Relaxed structures: P4/mbm V3B2(110) on Immm Nb3B4(101)

3 cells of V3B2(110) on 3 of Nb3B4(101), with [001] along [1-3-1]; the film is strained by +1.7% and −3.4% in the plane and +0.5% along its normal. The learned potential PET-MAD placed the film on the substrate, for up to three pairs of terminations. DFT then relaxed up to 6 Å on each side of the interface, with the rest of the substrate held and the rest of the film rigid, and the same atoms of each slab alone.

The interface (84 B, 36 Nb and 54 V atoms), relaxed in r2SCAN+rVV10:
174
Lattice="4.9473 7.2079 0 -4.9473 7.2079 0 0 0 38.4" pbc="T T F"
Nb 0.002 0.024 7.199
Nb -1.647 7.232 7.199
Nb 1.651 7.232 7.199
B -3.297 8.754 7.627
B 0.001 8.754 7.627
B 3.299 8.754 7.627
B -1.649 3.254 8.003
B 1.649 3.254 8.003
B 0 10.462 8.003
Nb -3.298 4.931 8.246
Nb 0.001 4.931 8.246
Nb 3.299 4.931 8.246
B -3.297 7.452 8.861
B 0.001 7.452 8.861
B 3.299 7.451 8.861
Nb 0 2.08 9.259
Nb -1.649 9.288 9.259
Nb 1.649 9.288 9.259
B -1.649 3.9 9.664
B 1.649 3.9 9.664
B 0 11.108 9.664
Nb -1.649 6.373 10.173
Nb 1.649 6.373 10.173
Nb 0 13.581 10.173
B -3.299 8.038 10.601
B -0.001 8.038 10.601
B 3.298 8.038 10.601
B -1.649 2.599 10.996
B 1.649 2.599 10.996
B 0 9.806 10.996
Nb 0 4.254 11.35
Nb -1.649 11.462 11.35
Nb 1.649 11.461 11.35
B -3.298 6.755 11.908
B 0 6.755 11.908
B 3.298 6.755 11.908
Nb 0.001 1.365 12.318
Nb -1.648 8.573 12.318
Nb 1.65 8.573 12.318
B -1.649 3.188 12.715
B 1.649 3.188 12.715
B 0 10.396 12.715
Nb -1.649 5.694 13.275
Nb 1.649 5.694 13.275
Nb 0 12.902 13.275
B 0.015 7.344 13.645
B 3.294 7.349 13.648
B -3.306 7.353 13.63
B -3.301 9.123 14.03
B 0.006 9.118 14.038
B 3.29 9.12 14.053
Nb -0.001 3.558 14.43
Nb -1.652 10.769 14.419
Nb 1.651 10.757 14.424
B -3.302 6.048 14.943
B 0.011 6.044 14.977
B 3.289 6.069 14.989
Nb -0.016 0.704 15.333
Nb -1.642 7.901 15.309
Nb 1.657 7.886 15.386
B 1.64 2.523 15.782
B 0.015 9.702 15.788
B -1.65 2.505 15.85
Nb -1.655 4.968 16.333
Nb 1.649 4.987 16.415
Nb -0.011 12.197 16.352
B -3.312 6.629 16.6
B 0.026 6.614 16.688
B 3.284 6.657 16.734
B 0.004 8.402 17.027
B -3.294 8.451 16.974
B 3.273 8.464 17.164
Nb -1.628 10.128 17.504
Nb 0.014 2.946 17.628
Nb 1.617 10.113 17.579
B -3.336 5.403 18.088
Nb -1.673 7.149 18.127
B -0.069 5.346 18.218
B 3.361 5.405 18.151
Nb -4.901 7.252 18.189
Nb 1.642 7.183 18.43
B -3.233 8.816 18.639
B -0.085 8.785 18.7
B 3.306 8.973 18.937
V -1.901 4.239 19.468
V 0.046 11.78 19.667
V -3.257 6.79 20.104
V -1.684 9.285 20.067
V 2.434 4.55 20.155
V 0.664 2.064 20.416
V 3.962 6.876 20.442
V -0.621 6.957 20.4
V 0.992 9.401 20.395
V 0.018 4.522 21.027
V 1.658 6.927 21.174
V 3.319 9.312 21.166
B -0.777 10.587 21.494
B -2.48 8.118 21.624
B 0.715 12.938 21.594
B 1.551 5.157 22.423
V -2.129 6.063 22.431
V -2.803 10.187 22.445
V 1.237 10.898 22.402
B -0.061 2.806 22.479
B -1.507 3.857 22.474
B 0.078 6.241 22.474
B 3.213 7.607 22.511
V -4.491 7.783 22.501
V -0.441 8.496 22.475
B 1.746 8.677 22.495
V -1.21 12.589 22.464
B -0.79 10.548 23.323
B -2.458 8.121 23.371
B 0.815 12.926 23.359
V 0.017 4.52 23.926
V 1.649 6.925 23.922
V 3.314 9.34 23.933
V 0.845 2.126 24.489
V -2.463 4.524 24.469
V 2.488 4.523 24.47
V -0.819 6.921 24.481
V 4.13 6.927 24.495
V 0.835 9.339 24.483
V -3.285 6.923 25.058
V -1.63 9.331 25.057
V 0.014 11.732 25.057
B -0.811 3.324 25.624
B 0.838 5.726 25.624
B 2.487 8.129 25.624
V -0.453 1.265 26.509
V 1.196 3.667 26.509
B -3.375 5.197 26.505
V -1.171 5.382 26.509
V 2.846 6.07 26.509
B -1.726 7.599 26.505
V 0.478 7.785 26.509
B -3.195 8.659 26.505
B -0.077 10.002 26.505
V 2.127 10.187 26.509
B -1.545 11.062 26.505
B 0.104 13.464 26.505
B -0.811 3.324 27.414
B 0.838 5.727 27.414
B 2.488 8.129 27.414
V -3.285 6.927 27.937
V -1.636 9.329 27.937
V 0.013 11.732 27.937
V 0.846 2.112 28.529
V -2.468 4.532 28.528
V 2.495 4.515 28.529
V -0.819 6.935 28.528
V 4.144 6.918 28.529
V 0.83 9.338 28.528
V 0.013 4.525 29.16
V 1.662 6.927 29.16
V 3.311 9.33 29.16
B -2.46 8.129 29.588
B -0.811 10.531 29.588
B 0.838 12.934 29.588
B -1.541 3.849 30.448
B 0.108 6.252 30.448
B 1.757 8.654 30.448
B -0.08 2.799 30.451
B 1.569 5.202 30.451
B 3.218 7.604 30.451
V -2.117 6.094 30.595
V -4.456 7.76 30.599
V -0.468 8.497 30.595
V -2.807 10.163 30.599
V 1.181 10.9 30.595
V -1.158 12.566 30.599
B -2.459 8.128 31.275
B -0.81 10.531 31.275
B 0.839 12.934 31.275

The strained slab of P4/mbm V3B2(110) alone (36 B and 54 V atoms), relaxed in r2SCAN+rVV10:
90
Lattice="4.9473 7.2079 0 -4.9473 7.2079 0 0 0 25.6" pbc="T T F"
V -3.295 6.908 7.16
V -1.646 9.311 7.16
V 0.003 11.713 7.16
V 0.877 2.062 7.545
V -2.517 4.545 7.546
V 2.526 4.465 7.545
V -0.868 6.947 7.546
V 4.176 6.867 7.545
V 0.781 9.35 7.546
V 0.004 4.505 8.222
V 1.653 6.908 8.222
V 3.303 9.311 8.222
B -2.469 8.109 8.75
B -0.82 10.512 8.75
B 0.829 12.914 8.75
B -0.085 2.767 9.582
B -1.555 3.841 9.582
B 1.564 5.17 9.582
V -2.11 6.05 9.624
B 0.094 6.243 9.582
B 3.213 7.572 9.582
V -4.478 7.766 9.624
V -0.461 8.452 9.624
B 1.743 8.646 9.582
V -2.829 10.169 9.624
V 1.188 10.855 9.624
V -1.179 12.571 9.624
B -2.469 8.109 10.533
B -0.82 10.512 10.533
B 0.829 12.914 10.533
V 0.004 4.505 11.055
V 1.654 6.908 11.055
V 3.303 9.31 11.055
V 0.825 2.107 11.63
V -2.466 4.501 11.63
V 2.475 4.509 11.63
V -0.816 6.904 11.63
V 4.124 6.912 11.63
V 0.833 9.306 11.63
V -3.294 6.908 12.221
V -1.645 9.31 12.221
V 0.004 11.713 12.221
B -0.82 3.304 12.772
B 0.83 5.707 12.772
B 2.479 8.109 12.772
V -0.461 1.245 13.657
V 1.188 3.648 13.657
B -3.384 5.177 13.653
V -1.18 5.362 13.657
V 2.837 6.05 13.657
B -1.735 7.58 13.653
V 0.469 7.765 13.657
B -3.203 8.639 13.653
B -0.086 9.982 13.653
V 2.118 10.167 13.657
B -1.554 11.042 13.653
B 0.095 13.444 13.653
B -0.819 3.304 14.562
B 0.83 5.707 14.562
B 2.479 8.11 14.562
V -3.294 6.907 15.085
V -1.645 9.309 15.085
V 0.005 11.712 15.085
V 0.837 2.092 15.677
V -2.477 4.513 15.677
V 2.486 4.495 15.677
V -0.828 6.915 15.677
V 4.135 6.898 15.677
V 0.822 9.318 15.677
V 0.004 4.505 16.309
V 1.653 6.908 16.309
V 3.303 9.31 16.309
B -2.469 8.109 16.737
B -0.82 10.511 16.737
B 0.829 12.914 16.737
B -0.089 2.779 17.599
B -1.55 3.829 17.596
B 1.56 5.182 17.599
B 0.099 6.232 17.596
B 3.209 7.585 17.599
B 1.749 8.634 17.596
V -2.126 6.075 17.743
V -4.465 7.74 17.748
V -0.477 8.477 17.743
V -2.816 10.143 17.748
V 1.172 10.88 17.743
V -1.166 12.546 17.748
B -2.468 8.108 18.423
B -0.819 10.511 18.423
B 0.831 12.914 18.423

The interface (84 B, 36 Nb and 54 V atoms), relaxed in r2SCAN+rVV10:
174
Lattice="4.9473 7.2079 0 -4.9473 7.2079 0 0 0 38.4" pbc="T T F"
B -1.647 3.39 7.223
B 1.651 3.39 7.223
B 0.002 10.598 7.223
Nb -3.297 4.859 7.447
Nb 0.001 4.859 7.447
Nb 3.299 4.859 7.447
B -3.298 7.45 8.108
B 0 7.45 8.108
B 3.298 7.45 8.108
Nb -0.001 2.048 8.354
Nb -1.65 9.256 8.354
Nb 1.648 9.256 8.354
B -1.65 3.909 8.857
B 1.648 3.909 8.857
B -0.001 11.116 8.857
Nb -1.65 6.392 9.314
Nb 1.648 6.392 9.314
Nb -0.001 13.6 9.314
B -3.299 8.052 9.744
B -0.001 8.052 9.744
B 3.297 8.052 9.744
B -1.65 2.592 10.123
B 1.649 2.592 10.123
B -0.001 9.8 10.123
Nb -0.001 4.257 10.489
Nb -1.65 11.464 10.489
Nb 1.649 11.464 10.489
B -3.299 6.762 11.069
B 0 6.762 11.069
B 3.298 6.762 11.069
Nb 0.001 1.365 11.463
Nb -1.649 8.572 11.463
Nb 1.65 8.572 11.463
B -1.65 3.182 11.869
B 1.648 3.182 11.869
B -0.001 10.389 11.869
Nb -1.649 5.694 12.424
Nb 1.649 5.694 12.424
Nb 0 12.902 12.424
B -3.298 7.354 12.795
B 0 7.354 12.795
B 3.298 7.354 12.795
B -3.298 9.116 13.188
B 0 9.116 13.188
B 3.298 9.116 13.188
Nb 0.009 3.556 13.568
Nb -1.647 10.768 13.566
Nb 1.647 10.768 13.563
B -3.307 6.088 14.107
B 0.011 6.075 14.107
B 3.297 6.086 14.125
Nb -0.011 0.681 14.536
Nb -1.65 7.895 14.516
Nb 1.661 7.879 14.523
B -1.639 2.48 14.934
B -0.008 9.695 14.937
B 1.661 2.487 14.956
Nb -1.648 5.015 15.42
Nb 1.67 4.989 15.457
Nb -0.012 12.236 15.463
B -3.305 6.693 15.848
B 0.02 6.665 15.844
B 3.301 6.678 15.905
B -3.285 8.411 16.314
B 0.005 8.419 16.285
B 3.299 8.409 16.327
Nb 1.655 10.04 16.6
Nb 0.02 2.798 16.672
Nb -1.639 10.068 16.677
B 0.038 5.315 17.069
B -3.324 5.456 17.095
B 3.287 5.428 17.203
Nb -1.596 7.195 17.592
Nb 1.631 7.196 17.629
Nb -0.002 0.035 17.757
B -3.263 8.996 18.116
B 0.047 9.049 18.108
B 3.232 8.997 18.148
Nb -1.725 4.245 18.224
Nb 0.014 11.539 18.376
Nb 1.729 4.211 18.505
B -0.008 5.841 18.676
B -3.207 5.983 18.754
B 3.28 5.909 18.919
V 1.689 9.756 19.729
V 0.02 7.615 19.95
V -0.557 2.589 20.091
V -1.545 5.41 20.146
V 2.683 7.588 20.248
V -2.635 7.69 20.234
V -0.845 9.885 20.248
V 0.938 5.314 20.549
V 0.928 12.391 20.517
V 3.398 5.131 20.992
V 0.063 0.373 21.113
V 1.708 2.822 21.063
B -2.382 3.905 21.503
B 0.904 8.779 21.532
B -0.747 6.471 21.661
B 0.156 2.123 22.413
V -0.399 4.321 22.449
B 3.451 6.893 22.417
B -3.313 8.259 22.425
V -1.118 8.46 22.438
V 2.918 9.117 22.395
B -1.656 10.646 22.412
V 0.545 10.821 22.425
B 1.836 4.508 22.467
V -2.773 6.033 22.466
V 1.269 6.744 22.473
B -0.042 13.048 22.455
B -2.4 3.954 23.324
B 0.909 8.79 23.322
B -0.75 6.394 23.38
V 0.071 0.373 23.885
V 1.72 2.779 23.891
V 3.38 5.173 23.899
V -0.751 2.77 24.447
V 0.901 5.175 24.467
V -2.405 7.593 24.464
V 2.551 7.582 24.459
V -0.746 9.986 24.45
V 0.9 12.378 24.46
V -1.577 5.175 25.039
V 0.077 7.587 25.047
V 1.729 9.98 25.034
B 0.901 1.573 25.599
B 2.55 3.976 25.599
B 4.199 6.378 25.599
B -1.664 3.446 26.48
V 0.541 3.631 26.484
B -0.014 5.849 26.48
V 2.19 6.034 26.484
V -3.688 6.722 26.485
B -1.483 6.908 26.48
B 1.635 8.252 26.48
V 3.839 8.437 26.484
V -2.039 9.125 26.485
B 0.166 9.311 26.48
V -0.39 11.527 26.485
B 1.815 11.714 26.48
B 0.901 1.574 27.39
B 2.55 3.976 27.39
B 4.199 6.379 27.39
V -1.573 5.176 27.913
V 0.076 7.579 27.913
V 1.725 9.981 27.913
V -0.756 2.782 28.504
V 0.893 5.185 28.504
V -2.39 7.57 28.504
V 2.542 7.587 28.504
V -0.74 9.972 28.504
V 0.909 12.375 28.504
V 0.076 0.372 29.136
V 1.725 2.774 29.136
V 3.374 5.177 29.136
B -2.398 3.975 29.564
B -0.749 6.378 29.564
B 0.9 8.781 29.564
B 0.171 2.098 30.424
B 1.82 4.501 30.424
B 3.469 6.904 30.424
B -3.316 8.256 30.426
B -1.667 10.659 30.426
B -0.018 13.062 30.426
V -0.405 4.344 30.571
V -2.744 6.01 30.575
V 1.244 6.746 30.571
V -1.095 8.412 30.575
V 2.893 9.149 30.571
V 0.554 10.815 30.575
B -2.396 3.975 31.25
B -0.747 6.378 31.25
B 0.902 8.78 31.25

The interface (84 B, 36 Nb and 54 V atoms), relaxed in r2SCAN+rVV10:
174
Lattice="4.9473 7.2079 0 -4.9473 7.2079 0 0 0 38.4" pbc="T T F"
B -3.297 8.333 7.156
B 0.001 8.333 7.156
B 3.3 8.333 7.156
Nb -0.003 2.786 7.487
Nb -1.653 9.994 7.487
Nb 1.646 9.994 7.487
B -1.651 4.507 7.919
B 1.647 4.507 7.919
B -0.002 11.714 7.919
Nb -1.65 7.087 8.217
Nb 1.649 7.087 8.217
Nb -0.001 14.295 8.217
B -3.3 8.768 8.803
B -0.001 8.768 8.803
B 3.297 8.768 8.803
B -1.65 3.301 9.188
B 1.649 3.3 9.188
B -0.001 10.508 9.188
Nb -3.298 4.977 9.487
Nb 0 4.977 9.487
Nb 3.298 4.977 9.487
B -3.298 7.439 10.027
B 0 7.439 10.027
B 3.298 7.439 10.027
Nb 0 2.042 10.466
Nb -1.649 9.25 10.466
Nb 1.649 9.25 10.466
B -1.65 3.883 10.898
B 1.648 3.883 10.898
B -0.001 11.091 10.898
Nb -1.649 6.397 11.417
Nb 1.649 6.397 11.417
Nb 0 13.604 11.417
B -3.299 8.037 11.796
B -0.001 8.037 11.796
B 3.297 8.037 11.796
B -1.649 2.594 12.2
B 1.649 2.594 12.2
B 0 9.802 12.2
Nb 0 4.252 12.56
Nb -1.649 11.46 12.56
Nb 1.649 11.46 12.56
B -3.298 6.758 13.12
B 0 6.758 13.12
B 3.298 6.758 13.12
Nb -0.008 1.357 13.541
Nb -1.658 8.57 13.527
Nb 1.661 8.569 13.523
B -1.638 3.179 13.922
B 1.647 3.173 13.93
B -0.002 10.386 13.917
Nb -1.656 5.689 14.493
Nb 1.653 5.684 14.511
Nb -0.004 12.892 14.5
B -3.32 7.337 14.891
B -0.001 7.331 14.864
B 3.31 7.336 14.89
B 0 9.086 15.22
B 3.308 9.095 15.245
B -3.314 9.092 15.264
Nb 0.015 3.569 15.637
Nb -1.657 10.789 15.597
Nb 1.654 10.773 15.588
B 3.292 6.039 16.182
B -3.306 6.052 16.232
B -0.008 6.016 16.252
Nb -1.663 7.846 16.585
Nb 1.625 7.833 16.561
Nb -0.012 0.646 16.692
B -1.599 2.528 16.885
B -0.01 9.65 16.884
B 1.634 2.459 16.962
Nb -1.665 4.986 17.572
Nb -0.004 12.266 17.634
Nb 1.684 5.108 17.76
B -0.052 6.655 18.005
B -3.261 6.667 18.065
B -0.061 8.383 18.276
B -3.252 8.433 18.372
Nb 1.684 9.93 18.385
Nb -1.634 10.105 18.433
Nb 0.007 2.86 18.639
B 3.398 6.591 18.906
B 3.397 8.301 19.172
V -1.656 7.342 19.634
V 1.302 7.23 19.675
V -3.389 5.006 19.913
V -4.476 7.277 19.9
V -0.034 9.549 20.201
V -0.808 4.998 20.254
V -1.011 12.102 20.348
V -2.756 9.536 20.481
V 2.504 9.794 20.579
V 1.55 4.805 21.034
V -0.175 2.444 21.181
V 3.206 7.271 21.158
B -2.558 6.152 21.487
B -1.061 8.487 21.625
B 0.709 10.964 21.6
B -0.024 4.239 22.43
V -0.547 6.45 22.367
B 1.631 6.585 22.447
V 0.353 12.96 22.44
B -0.229 0.723 22.505
B 1.421 3.167 22.49
V -2.221 4.079 22.487
B 3.088 5.527 22.457
V -3.005 8.144 22.457
V 1.026 8.836 22.474
B 3.232 8.995 22.538
V -1.313 10.544 22.491
B -2.575 6.114 23.312
B -0.984 8.478 23.371
B 0.702 10.909 23.371
V -0.14 2.497 23.928
V 1.524 4.883 23.913
V 3.165 7.27 23.945
V -0.949 4.895 24.469
V -4.248 7.289 24.478
V 0.687 7.275 24.469
V -2.611 9.693 24.491
V 2.332 9.69 24.496
V -0.949 12.097 24.484
V -1.777 7.288 25.059
V -0.132 9.69 25.058
V 1.526 12.1 25.055
B 0.695 3.685 25.625
B 2.344 6.088 25.625
B 3.993 8.491 25.625
V 1.053 1.626 26.51
V -1.315 3.341 26.51
V 2.702 4.029 26.51
B -1.87 5.559 26.505
V 0.334 5.744 26.51
V 4.351 6.432 26.51
B -3.338 6.618 26.505
B -0.221 7.961 26.505
V 1.983 8.146 26.51
B -1.689 9.021 26.505
B 1.428 10.364 26.505
B -0.04 11.423 26.505
B 0.695 3.686 27.415
B 2.344 6.088 27.415
B 3.993 8.491 27.415
V -1.78 7.288 27.938
V -0.13 9.691 27.938
V 1.519 12.094 27.938
V -0.962 4.894 28.529
V -4.245 7.279 28.529
V 0.687 7.297 28.529
V -2.596 9.682 28.529
V 2.336 9.699 28.529
V -0.947 12.084 28.529
V -0.13 2.484 29.161
V 1.519 4.886 29.161
V 3.168 7.289 29.161
B -2.604 6.088 29.589
B -0.955 8.49 29.589
B 0.694 10.893 29.589
B -0.035 4.21 30.449
B 1.614 6.613 30.449
B 3.263 9.016 30.449
B -0.224 0.758 30.452
B 1.425 3.161 30.452
B 3.074 5.563 30.452
V -2.261 4.053 30.596
V -0.612 6.456 30.596
V -2.95 8.122 30.6
V 1.038 8.859 30.596
V -1.301 10.525 30.6
V 0.348 12.927 30.6
B -2.603 6.087 31.276
B -0.953 8.49 31.276
B 0.696 10.893 31.276
